Relaxed structures from a DFT study of these cases:
- the reaction HfCl4 → HfCl3* + Cl* at a full inhibitor layer of butanethiol (bound by BuSH + OH* → C4H9S* + H2O; 3.3 per nm²), less one molecule per cell, on amorphous HfO2 with 6.7 OH per nm²
- the reaction [C4H9S]* + HfCl4 → Cl* + [C4H9S]HfCl3 at a full inhibitor layer of butanethiol (bound by BuSH + OH* → C4H9S* + H2O; 3.3 per nm²), less one molecule per cell, on amorphous HfO2 with 6.7 OH per nm²
- HfCl4 adsorbed on a full inhibitor layer of butanethiol (bound by BuSH + OH* → C4H9S* + H2O; 3.3 per nm²), less one molecule per cell, on amorphous HfO2 with 6.7 OH per nm²
- the reaction O-H* + HfCl4 → O-HfCl3* + HCl at a full inhibitor layer of butanethiol (bound by BuSH + OH* → C4H9S* + H2O; 3.3 per nm²), less one molecule per cell, on amorphous HfO2 with 6.7 OH per nm²
- the reaction [C4H9S]* + HfCl4 → Cl* + [C4H9S]HfCl3 at a full inhibitor layer of butanethiol (bound by BuSH + OH* → C4H9S* + H2O; 3.3 per nm²) on amorphous HfO2 with 6.7 OH per nm²
- the reaction HfCl4 → HfCl3* + Cl* at a full inhibitor layer of butanethiol (bound by BuSH + OH* → C4H9S* + H2O; 3.3 per nm²) on amorphous HfO2 with 6.7 OH per nm²
- HfCl4 adsorbed on a full inhibitor layer of butanethiol (bound by BuSH + OH* → C4H9S* + H2O; 3.3 per nm²) on amorphous HfO2 with 6.7 OH per nm²
- the reaction O-H* + HfCl4 → O-HfCl3* + HCl at a full inhibitor layer of butanethiol (bound by BuSH + OH* → C4H9S* + H2O; 3.3 per nm²) on amorphous HfO2 with 6.7 OH per nm²

They can include metastable forms and reference structures, such as a clean host or a free molecule. Learned potentials proposed many of the starting structures, and made any amorphous part.

A slab (C16Cl4H46Hf29O59S4), relaxed in r2SCAN+rVV10 with the first 49 atoms held:
158
Lattice="11.0452 0 0 -0.3012 10.8186 0 0 0 30" pbc="T T F"
H 3.936 6.808 6
O 4.147 7.473 6.655
H 0.503 1.544 7.021
H 2.618 3.776 7.005
O 1.034 0.885 7.479
O 1.971 3.436 7.627
H 6.892 8.544 7.691
O 1.544 9.102 7.87
O 9.528 8.735 8.066
Hf 3.057 7.979 8.209
H 4.377 10.627 8.22
O 2.018 6.307 8.3
O 4.565 9.685 8.312
O 6.901 8.257 8.61
Hf -0.088 9.996 8.559
O 10.165 4.413 8.75
Hf 2.333 1.742 8.914
O 4.261 1.958 8.916
Hf 1.026 4.792 8.981
H 6.879 6.044 8.958
O 9.872 0.572 9.287
O 6.962 5.309 9.578
O 7.571 2.533 9.751
Hf 8.725 8.243 9.782
O 1.72 0.124 9.932
Hf 5.617 9.168 10.042
O 1.548 3.061 10.13
Hf 8.717 4.309 10.109
O 3.958 7.954 10.117
Hf 5.618 2.347 10.356
O 9.403 6.454 10.389
O 10.53 9.066 10.431
O 5.564 0.263 10.567
Hf 8.797 1.012 10.78
O 7.66 9.826 10.836
O 0.983 5.385 10.872
O 5.046 4.194 10.951
O 6.887 7.56 10.973
O 9.74 2.813 11.216
Hf 6.206 5.764 11.69
O 1.466 8.172 11.661
Hf 0.733 10.249 11.7
Hf -0.152 6.857 11.828
Hf 0.517 3.438 11.92
O 7.726 4.499 11.956
O 4.279 2.079 12.061
O 6.846 1.814 12.203
Hf 3.387 7.977 12.179
O 5.192 9.052 12.168
O 9.977 0.191 12.256
O 1.013 1.501 12.358
O 4.187 6.154 12.362
O 10.273 5.043 12.611
O 2.806 10.186 12.596
Hf 5.135 0.314 12.688
Hf 7.374 8.703 12.742
Hf 4.043 3.966 12.803
O 9.402 8.125 12.807
O 2.051 4.114 13.157
O 6.81 6.863 13.405
O 6.673 10.441 13.52
Hf 7.402 3.169 13.58
O 5.793 4.376 13.614
O 0.436 9.915 13.724
O 0.398 6.848 13.915
Hf 10.781 1.076 13.993
O -0.034 3.153 14.215
O 8.85 1.784 14.293
O 3.031 8.072 14.283
O 3.812 2.777 14.539
Hf 10.253 5.123 14.594
O 4.427 0.131 14.657
Hf 10.126 8.606 14.75
Hf 2.224 10.093 14.769
O 8.257 4.717 14.852
O 7.874 8.696 14.929
O 6.464 1.864 14.962
H 4.794 7.104 15.003
O 1.572 1.224 15.076
Hf 1.929 3.354 15.079
Hf 7.889 0.222 15.151
O 3.281 5.268 15.262
Hf 7.47 6.627 15.292
O 9.585 10.522 15.347
Hf 1.855 6.823 15.404
O 9.495 6.823 15.581
O 5.349 6.81 15.748
O 0.816 5.017 15.807
O 0.943 8.612 15.818
Hf 4.695 1.703 15.966
H 6.553 3.59 16.596
O 5.606 3.528 16.765
O 3.159 3.164 16.907
Hf 4.465 5.232 16.864
S 2.99 10.663 17.281
S 6.765 0.492 17.396
H 1.381 1.284 17.436
O 2.794 6.714 17.4
H 0.185 9.795 17.635
H 2.66 3.059 17.735
S 6.889 6.118 17.742
H 3.022 7.581 17.786
H 5.578 9.126 17.894
C 1.818 0.563 18.127
H 7.338 9.191 18.074
H 8.946 4.964 18.182
H 7.554 3.871 18.315
C 6.404 9.712 18.3
H 10.189 0.964 18.497
C 0.472 10.357 18.522
C 7.932 4.864 18.576
Cl 10.816 7.055 18.651
Cl 0.894 3.851 18.804
H 2.197 1.095 19.001
C 10.578 0.174 19.153
H 0.907 9.638 19.218
H 9.498 10.221 19.195
H 5.066 2.801 19.446
S 4.095 4.986 19.45
Hf 1.71 6.034 19.56
H 3.312 2.722 19.733
C 6.253 9.914 19.796
C 4.232 3.242 20.001
H 5.246 10.29 20.006
C 7.92 5.035 20.087
Cl 2.894 8.074 20.085
H 6.961 10.68 20.134
H 5.85 7.831 20.168
H 9.572 3.691 20.392
H 6.888 5.164 20.433
H 8.458 5.951 20.351
H 7.529 8.288 20.37
H 7.996 2.93 20.513
C 10.81 0.724 20.555
H 0.465 1.563 20.552
C 6.501 8.618 20.56
H 3.434 0.577 20.705
C 8.558 3.835 20.779
H 9.879 1.085 20.997
H -0.131 10.766 21.209
H 5.638 1.371 21.533
C 4.474 3.185 21.502
H 5.33 3.819 21.746
C 3.567 0.806 21.765
Cl 1.135 5.595 21.771
C 4.729 1.763 22.003
H 3.607 3.613 22.017
H 2.629 1.228 22.136
C 6.27 8.776 22.056
C 8.603 3.994 22.292
H 5.228 9.031 22.26
H 3.426 10.672 22.27
H 6.899 9.567 22.472
H 9.186 4.874 22.57
H 6.497 7.852 22.591
H 7.599 4.113 22.708
H 9.063 3.128 22.769
H 4.941 1.819 23.075

A slab (C16Cl4H46Hf29O59S4), relaxed in r2SCAN+rVV10 with the first 49 atoms held:
158
Lattice="11.0452 0 0 -0.3012 10.8186 0 0 0 30" pbc="T T F"
H 3.936 6.808 6
O 4.147 7.473 6.655
H 0.503 1.544 7.021
H 2.618 3.776 7.005
O 1.034 0.885 7.479
O 1.971 3.436 7.627
H 6.892 8.544 7.691
O 1.544 9.102 7.87
O 9.528 8.735 8.066
Hf 3.057 7.979 8.209
H 4.377 10.627 8.22
O 2.018 6.307 8.3
O 4.565 9.685 8.312
O 6.901 8.257 8.61
Hf -0.088 9.996 8.559
O 10.165 4.413 8.75
Hf 2.333 1.742 8.914
O 4.261 1.958 8.916
Hf 1.026 4.792 8.981
H 6.879 6.044 8.958
O 9.872 0.572 9.287
O 6.962 5.309 9.578
O 7.571 2.533 9.751
Hf 8.725 8.243 9.782
O 1.72 0.124 9.932
Hf 5.617 9.168 10.042
O 1.548 3.061 10.13
Hf 8.717 4.309 10.109
O 3.958 7.954 10.117
Hf 5.618 2.347 10.356
O 9.403 6.454 10.389
O 10.53 9.066 10.431
O 5.564 0.263 10.567
Hf 8.797 1.012 10.78
O 7.66 9.826 10.836
O 0.983 5.385 10.872
O 5.046 4.194 10.951
O 6.887 7.56 10.973
O 9.74 2.813 11.216
Hf 6.206 5.764 11.69
O 1.466 8.172 11.661
Hf 0.733 10.249 11.7
Hf -0.152 6.857 11.828
Hf 0.517 3.438 11.92
O 7.726 4.499 11.956
O 4.279 2.079 12.061
O 6.846 1.814 12.203
Hf 3.387 7.977 12.179
O 5.192 9.052 12.168
O 9.983 0.193 12.252
O 1.017 1.502 12.361
O 4.189 6.155 12.364
O 10.272 5.043 12.611
O 2.806 10.187 12.599
Hf 5.134 0.314 12.688
Hf 7.375 8.701 12.743
Hf 4.042 3.963 12.805
O 9.404 8.128 12.807
O 2.051 4.11 13.16
O 6.818 6.859 13.405
O 6.673 10.439 13.517
Hf 7.403 3.172 13.577
O 5.793 4.375 13.611
O 0.439 9.916 13.725
O 0.396 6.848 13.914
Hf 10.785 1.078 13.992
O -0.033 3.153 14.215
O 8.852 1.785 14.284
O 3.026 8.072 14.277
O 3.814 2.777 14.547
Hf 10.251 5.121 14.595
O 4.429 0.134 14.659
Hf 10.128 8.604 14.751
Hf 2.223 10.094 14.774
O 8.255 4.716 14.858
O 7.872 8.693 14.931
O 6.464 1.864 14.952
H 4.798 7.063 14.967
Hf 7.893 0.224 15.144
O 1.567 1.225 15.097
Hf 1.929 3.348 15.087
O 3.278 5.269 15.26
Hf 7.468 6.628 15.298
O 9.582 10.52 15.333
Hf 1.854 6.824 15.397
O 9.494 6.822 15.58
O 5.345 6.793 15.725
O 0.817 5.018 15.805
O 0.944 8.611 15.82
Hf 4.713 1.704 15.968
H 6.567 3.603 16.618
O 5.617 3.535 16.769
O 3.168 3.174 16.913
Hf 4.458 5.228 16.864
H 0.428 0.029 17.2
S 3.11 10.588 17.251
S 6.818 0.531 17.402
O 2.784 6.717 17.402
H 2.659 3.103 17.74
S 6.845 6.158 17.757
H 3.022 7.592 17.767
H 5.702 9.128 17.852
H 7.427 9.297 18.229
H 0.509 9.463 18.205
C 0.449 10.553 18.2
H 8.84 4.911 18.253
C 6.446 9.768 18.331
H 2.081 1.401 18.424
C 2.128 0.313 18.455
H 7.376 3.946 18.536
Cl 10.758 7.013 18.612
C 7.836 4.926 18.684
Cl 0.871 3.843 18.776
H 9.472 10.659 18.865
C 10.75 0.196 19.217
H 10.689 1.29 19.215
H 2.515 0.018 19.431
H 4.892 2.751 19.434
S 4.066 4.999 19.451
Hf 1.684 6.047 19.52
C 6.108 10.005 19.79
H 3.168 2.799 19.87
H 5.071 10.354 19.86
C 4.141 3.263 20.042
Cl 2.76 8.141 20.045
C 7.888 5.257 20.166
H 5.704 7.929 20.2
H 6.745 10.805 20.186
H 8.448 6.186 20.309
H 6.871 5.439 20.533
H 9.547 3.951 20.586
H 7.341 8.434 20.577
C 6.291 8.746 20.63
C 10.686 10.508 20.634
H 10.759 9.418 20.652
H 7.974 3.203 20.805
C 8.536 4.133 20.967
H 0.866 0.088 21.059
H 9.871 10.805 21.298
H 5.272 1.212 21.454
C 4.499 3.218 21.518
H 5.471 3.699 21.673
Cl 1.155 5.583 21.74
H 3.572 1.307 21.873
C 4.545 1.785 22.038
H 3.764 3.798 22.086
C 5.883 8.967 22.08
H 4.827 9.238 22.147
C 8.593 4.453 22.454
H 6.468 9.772 22.534
H 9.168 5.365 22.63
H 6.034 8.066 22.677
H 7.591 4.608 22.862
H 9.067 3.649 23.019
C 4.91 1.722 23.515
H 5.896 2.159 23.69
H 4.932 0.692 23.873
H 4.188 2.275 24.12

A slab (C16Cl4H46Hf29O59S4), relaxed in r2SCAN+rVV10 with the first 49 atoms held:
158
Lattice="11.0452 0 0 -0.3012 10.8186 0 0 0 30" pbc="T T F"
H 3.936 6.808 6
O 4.147 7.473 6.655
H 0.503 1.544 7.021
H 2.618 3.776 7.005
O 1.034 0.885 7.479
O 1.971 3.436 7.627
H 6.892 8.544 7.691
O 1.544 9.102 7.87
O 9.528 8.735 8.066
Hf 3.057 7.979 8.209
H 4.377 10.627 8.22
O 2.018 6.307 8.3
O 4.565 9.685 8.312
O 6.901 8.257 8.61
Hf -0.088 9.996 8.559
O 10.165 4.413 8.75
Hf 2.333 1.742 8.914
O 4.261 1.958 8.916
Hf 1.026 4.792 8.981
H 6.879 6.044 8.958
O 9.872 0.572 9.287
O 6.962 5.309 9.578
O 7.571 2.533 9.751
Hf 8.725 8.243 9.782
O 1.72 0.124 9.932
Hf 5.617 9.168 10.042
O 1.548 3.061 10.13
Hf 8.717 4.309 10.109
O 3.958 7.954 10.117
Hf 5.618 2.347 10.356
O 9.403 6.454 10.389
O 10.53 9.066 10.431
O 5.564 0.263 10.567
Hf 8.797 1.012 10.78
O 7.66 9.826 10.836
O 0.983 5.385 10.872
O 5.046 4.194 10.951
O 6.887 7.56 10.973
O 9.74 2.813 11.216
Hf 6.206 5.764 11.69
O 1.466 8.172 11.661
Hf 0.733 10.249 11.7
Hf -0.152 6.857 11.828
Hf 0.517 3.438 11.92
O 7.726 4.499 11.956
O 4.279 2.079 12.061
O 6.846 1.814 12.203
Hf 3.387 7.977 12.179
O 5.192 9.052 12.168
O 9.978 0.193 12.256
O 1.014 1.501 12.36
O 4.185 6.152 12.359
O 10.274 5.042 12.609
O 2.807 10.181 12.592
Hf 5.141 0.316 12.682
Hf 7.375 8.703 12.743
Hf 4.04 3.966 12.803
O 9.402 8.126 12.808
O 2.049 4.114 13.163
O 6.805 6.866 13.407
O 6.674 10.443 13.521
Hf 7.397 3.171 13.586
O 5.789 4.378 13.614
O 0.435 9.913 13.723
O 0.398 6.85 13.913
Hf 10.782 1.076 13.995
O -0.036 3.151 14.219
O 8.846 1.784 14.29
O 3.031 8.068 14.281
O 3.812 2.786 14.545
O 4.429 0.148 14.642
Hf 10.252 5.123 14.591
O 8.257 4.72 14.847
Hf 10.13 8.611 14.755
Hf 2.236 10.083 14.756
O 7.874 8.699 14.931
O 6.46 1.875 14.979
H 4.793 7.155 15.037
O 1.573 1.22 15.086
Hf 1.925 3.344 15.089
Hf 7.888 0.223 15.152
O 3.283 5.272 15.285
Hf 7.474 6.633 15.293
O 9.583 10.525 15.347
Hf 1.851 6.824 15.405
O 9.495 6.823 15.576
O 0.816 5.021 15.803
O 5.353 6.843 15.771
O 0.937 8.615 15.825
Hf 4.681 1.699 15.971
H 6.525 3.583 16.622
O 5.575 3.532 16.782
O 3.126 3.111 16.913
Hf 4.473 5.259 16.873
S 3.052 10.525 17.235
S 6.758 0.49 17.394
H 1.148 0.649 17.448
O 2.771 6.73 17.408
H 2.613 3.008 17.733
S 6.918 6.11 17.741
H 3.004 7.606 17.773
H 5.651 9.093 17.885
H 0.96 9.822 18.075
C 1.441 10.802 18.079
H 8.992 4.997 18.202
H 7.378 9.27 18.237
H 7.632 3.861 18.266
C 6.398 9.74 18.347
C 7.971 4.858 18.565
Cl 10.788 7.138 18.611
Cl 0.841 3.859 18.754
H 3.881 2.645 19.425
S 4.069 5.066 19.433
C 1.848 0.517 19.493
H 10.807 1.047 19.542
H 2.236 1.54 19.486
Hf 1.644 6.045 19.524
H 5.511 3.219 19.766
C 6.079 9.99 19.809
H 5.048 10.354 19.891
C 4.455 3.369 20.005
C 7.908 4.995 20.079
Cl 2.772 8.095 20.1
H 2.246 10.728 20.071
C 0.483 0.516 20.175
H 5.662 7.917 20.222
H 6.729 10.784 20.194
H -0.171 10.3 20.255
H 6.862 5.086 20.395
H 8.403 5.925 20.375
H 8.073 2.881 20.45
H 9.607 3.731 20.471
H 7.304 8.408 20.588
C 6.258 8.73 20.648
C 8.56 3.808 20.781
H 4.113 1.06 21.443
H 0.812 2.22 21.474
C 4.198 3.209 21.491
C 0.53 1.166 21.551
H 3.132 3.35 21.696
Cl 1.026 5.58 21.72
H 5.711 1.702 21.767
H 10.604 1.118 22.047
C 4.648 1.841 21.993
H 4.727 3.999 22.037
C 5.859 8.953 22.099
H 1.258 0.666 22.194
H 4.806 9.233 22.171
C 8.474 3.927 22.296
H 7.434 3.973 22.629
H 8.977 4.832 22.643
H 6.451 9.754 22.551
H 6.005 8.051 22.696
H 8.947 3.077 22.791
C 4.409 1.673 23.487
H 3.351 1.799 23.728
H 4.717 0.685 23.829
H 4.968 2.417 24.059

A slab (C16H46Hf28O59S4), relaxed in r2SCAN+rVV10 with the first 49 atoms held:
153
Lattice="11.0452 0 0 -0.3012 10.8186 0 0 0 30" pbc="T T F"
H 3.936 6.808 6
O 4.147 7.473 6.655
H 0.503 1.544 7.021
H 2.618 3.776 7.005
O 1.034 0.885 7.479
O 1.971 3.436 7.627
H 6.892 8.544 7.691
O 1.544 9.102 7.87
O 9.528 8.735 8.066
Hf 3.057 7.979 8.209
H 4.377 10.627 8.22
O 2.018 6.307 8.3
O 4.565 9.685 8.312
O 6.901 8.257 8.61
Hf -0.088 9.996 8.559
O 10.165 4.413 8.75
Hf 2.333 1.742 8.914
O 4.261 1.958 8.916
Hf 1.026 4.792 8.981
H 6.879 6.044 8.958
O 9.872 0.572 9.287
O 6.962 5.309 9.578
O 7.571 2.533 9.751
Hf 8.725 8.243 9.782
O 1.72 0.124 9.932
Hf 5.617 9.168 10.042
O 1.548 3.061 10.13
Hf 8.717 4.309 10.109
O 3.958 7.954 10.117
Hf 5.618 2.347 10.356
O 9.403 6.454 10.389
O 10.53 9.066 10.431
O 5.564 0.263 10.567
Hf 8.797 1.012 10.78
O 7.66 9.826 10.836
O 0.983 5.385 10.872
O 5.046 4.194 10.951
O 6.887 7.56 10.973
O 9.74 2.813 11.216
Hf 6.206 5.764 11.69
O 1.466 8.172 11.661
Hf 0.733 10.249 11.7
Hf -0.152 6.857 11.828
Hf 0.517 3.438 11.92
O 7.726 4.499 11.956
O 4.279 2.079 12.061
O 6.846 1.814 12.203
Hf 3.387 7.977 12.179
O 5.192 9.052 12.168
O 9.962 0.188 12.264
O 1.003 1.498 12.358
O 4.178 6.15 12.359
O 10.28 5.03 12.605
O 2.801 10.185 12.59
Hf 5.128 0.315 12.681
Hf 7.376 8.717 12.736
Hf 4.023 3.963 12.803
O 9.397 8.117 12.799
O 2.038 4.134 13.183
O 6.817 6.873 13.399
O 6.657 10.449 13.545
Hf 7.379 3.183 13.595
O 5.774 4.391 13.616
O 0.424 9.896 13.711
O 0.404 6.841 13.903
Hf 10.773 1.071 13.992
O 8.835 1.796 14.29
O -0.03 3.139 14.258
O 3.044 8.066 14.268
O 3.784 2.765 14.53
O 4.421 0.147 14.647
Hf 10.283 5.125 14.586
Hf 10.134 8.613 14.741
Hf 2.224 10.079 14.747
O 8.281 4.744 14.803
O 7.898 8.707 14.917
O 6.455 1.929 15.044
O 1.571 1.161 15.057
Hf 1.926 3.312 15.139
Hf 7.875 0.257 15.161
H 4.899 7.542 15.198
Hf 7.511 6.66 15.266
O 3.307 5.218 15.418
Hf 1.893 6.816 15.409
O 9.575 10.535 15.354
O 9.524 6.831 15.598
O 0.823 5.02 15.849
O 5.488 7.1 15.838
O 0.917 8.592 15.818
Hf 4.617 1.702 15.994
H 6.289 3.575 16.676
O 5.333 3.598 16.8
O 2.854 2.689 16.937
Hf 4.54 5.543 16.914
H 8.149 3.861 17.05
O 3.018 7.068 17.168
S 3.076 10.435 17.239
S 6.761 0.499 17.432
H 1.187 0.553 17.441
H 3.086 7.944 17.581
H 2.933 3.294 17.705
S 7.089 5.921 17.724
H 5.607 9.086 17.666
H 10.283 2.773 17.936
C 7.999 4.357 18.015
H 9.978 5.216 18.085
H 0.793 8.9 18.111
C 1.859 0.081 18.16
H 7.274 9.211 18.244
C 6.293 9.691 18.262
H 9.961 10.503 18.524
H 7.359 3.722 18.631
C 9.343 4.559 18.69
C 0.888 9.714 18.834
H 2.153 0.843 18.883
C 10.035 3.216 18.911
H 4.956 2.951 19.087
S 3.596 4.957 19.159
H 9.657 8.103 19.161
H 0.971 4.015 19.29
H 9.331 2.52 19.383
C 10.542 10.076 19.351
H 9.195 5.066 19.65
H 4.8 7.914 19.701
H 1.512 9.345 19.657
C 5.784 9.829 19.685
H 4.858 10.415 19.678
C 0.244 3.348 19.757
H 0.727 2.38 19.906
C 4.546 3.567 19.89
C 9.807 8.871 19.925
H 10.919 0.045 20.108
H 6.291 4.752 20.298
H 6.443 7.868 20.29
C 5.524 8.465 20.313
H 8.825 9.148 20.315
H 6.509 10.393 20.282
H 6.888 2.3 20.428
H 3.824 2.957 20.439
H 0.007 3.758 20.742
H 10.372 8.416 20.741
C 5.66 4.023 20.819
C 6.51 2.85 21.299
H 8.332 3.976 21.631
H 5.231 4.554 21.674
C 5.003 8.567 21.739
H 5.879 2.143 21.847
H 4.076 9.144 21.775
C 7.675 3.292 22.174
H 4.797 7.58 22.156
H 5.728 9.064 22.389
H 8.277 2.444 22.503
H 7.321 3.818 23.063

A slab (C16H46Hf28O59S4), relaxed in r2SCAN+rVV10 with the first 49 atoms held:
153
Lattice="11.0452 0 0 -0.3012 10.8186 0 0 0 30" pbc="T T F"
H 3.936 6.808 6
O 4.147 7.473 6.655
H 0.503 1.544 7.021
H 2.618 3.776 7.005
O 1.034 0.885 7.479
O 1.971 3.436 7.627
H 6.892 8.544 7.691
O 1.544 9.102 7.87
O 9.528 8.735 8.066
Hf 3.057 7.979 8.209
H 4.377 10.627 8.22
O 2.018 6.307 8.3
O 4.565 9.685 8.312
O 6.901 8.257 8.61
Hf -0.088 9.996 8.559
O 10.165 4.413 8.75
Hf 2.333 1.742 8.914
O 4.261 1.958 8.916
Hf 1.026 4.792 8.981
H 6.879 6.044 8.958
O 9.872 0.572 9.287
O 6.962 5.309 9.578
O 7.571 2.533 9.751
Hf 8.725 8.243 9.782
O 1.72 0.124 9.932
Hf 5.617 9.168 10.042
O 1.548 3.061 10.13
Hf 8.717 4.309 10.109
O 3.958 7.954 10.117
Hf 5.618 2.347 10.356
O 9.403 6.454 10.389
O 10.53 9.066 10.431
O 5.564 0.263 10.567
Hf 8.797 1.012 10.78
O 7.66 9.826 10.836
O 0.983 5.385 10.872
O 5.046 4.194 10.951
O 6.887 7.56 10.973
O 9.74 2.813 11.216
Hf 6.206 5.764 11.69
O 1.466 8.172 11.661
Hf 0.733 10.249 11.7
Hf -0.152 6.857 11.828
Hf 0.517 3.438 11.92
O 7.726 4.499 11.956
O 4.279 2.079 12.061
O 6.846 1.814 12.203
Hf 3.387 7.977 12.179
O 5.192 9.052 12.168
O 9.967 0.187 12.261
O 1.005 1.499 12.357
O 4.177 6.151 12.358
O 10.278 5.032 12.607
O 2.804 10.184 12.593
Hf 5.131 0.316 12.683
Hf 7.377 8.718 12.736
Hf 4.023 3.962 12.801
O 9.397 8.116 12.799
O 2.04 4.133 13.184
O 6.82 6.873 13.395
O 6.659 10.449 13.545
Hf 7.38 3.185 13.596
O 5.774 4.392 13.612
O 0.425 9.893 13.711
O 0.397 6.844 13.907
Hf 10.776 1.07 13.991
O 8.837 1.795 14.286
O -0.029 3.139 14.255
O 3.039 8.061 14.267
O 3.79 2.77 14.532
O 4.423 0.154 14.648
Hf 10.277 5.125 14.589
Hf 10.132 8.609 14.743
Hf 2.227 10.081 14.744
O 8.274 4.741 14.819
O 7.897 8.705 14.916
O 6.457 1.928 15.038
O 1.573 1.161 15.053
Hf 1.929 3.315 15.139
H 4.872 7.498 15.15
Hf 7.876 0.26 15.16
Hf 7.502 6.664 15.266
O 3.295 5.211 15.422
Hf 1.884 6.819 15.413
O 9.574 10.535 15.351
O 9.518 6.829 15.602
O 0.816 5.019 15.85
O 5.462 7.077 15.802
O 0.913 8.593 15.826
Hf 4.626 1.709 15.995
H 6.326 3.599 16.71
O 5.367 3.608 16.813
O 2.865 2.688 16.936
Hf 4.528 5.534 16.913
O 3.017 7.065 17.17
S 3.081 10.422 17.228
H 8.489 4.186 17.261
H 1.114 0.357 17.371
S 6.763 0.52 17.435
H 3.112 7.948 17.564
H 2.935 3.297 17.704
S 7.038 6.047 17.743
H 5.647 9.093 17.686
H 10.004 9.788 18.124
C 1.523 10.812 18.118
C 8.083 4.609 18.185
H 1.127 8.705 18.264
H 7.279 9.274 18.345
C 6.286 9.73 18.3
H 10.635 3.524 18.512
H 7.438 3.856 18.645
H 9.787 5.817 18.699
H 2.044 0.824 18.789
C 0.96 9.602 18.86
H 4.985 2.965 19.118
S 3.543 4.92 19.143
C 9.202 4.999 19.134
C 10.499 9.731 19.101
C 10.105 3.807 19.431
H 10.745 1.05 19.457
H 10.137 8.817 19.583
H 4.769 10.472 19.614
H 9.483 2.949 19.707
H 4.741 7.968 19.685
C 5.698 9.896 19.688
H 1.489 9.468 19.811
C 10.414 0.127 19.934
C 4.532 3.574 19.905
H 9.331 0.197 20.061
H 8.766 5.379 20.065
H 0.694 4.949 20.287
H 6.197 4.856 20.319
C 5.409 8.546 20.335
H 6.383 10.48 20.313
H 3.819 2.947 20.444
H 6.335 7.964 20.398
H 6.986 2.472 20.487
C 0.064 4.094 20.537
H 0.728 3.241 20.701
C 5.613 4.094 20.844
H 10.868 0.084 20.928
C 6.536 2.983 21.348
H 10.598 4.307 21.479
H 5.067 1.409 21.686
H 5.142 4.604 21.692
C 4.78 8.681 21.713
H 3.839 9.236 21.659
H 7.363 3.438 21.902
H 4.564 7.703 22.147
C 5.838 1.956 22.232
H 5.44 9.218 22.399
H 6.546 1.219 22.616
H 5.361 2.439 23.089
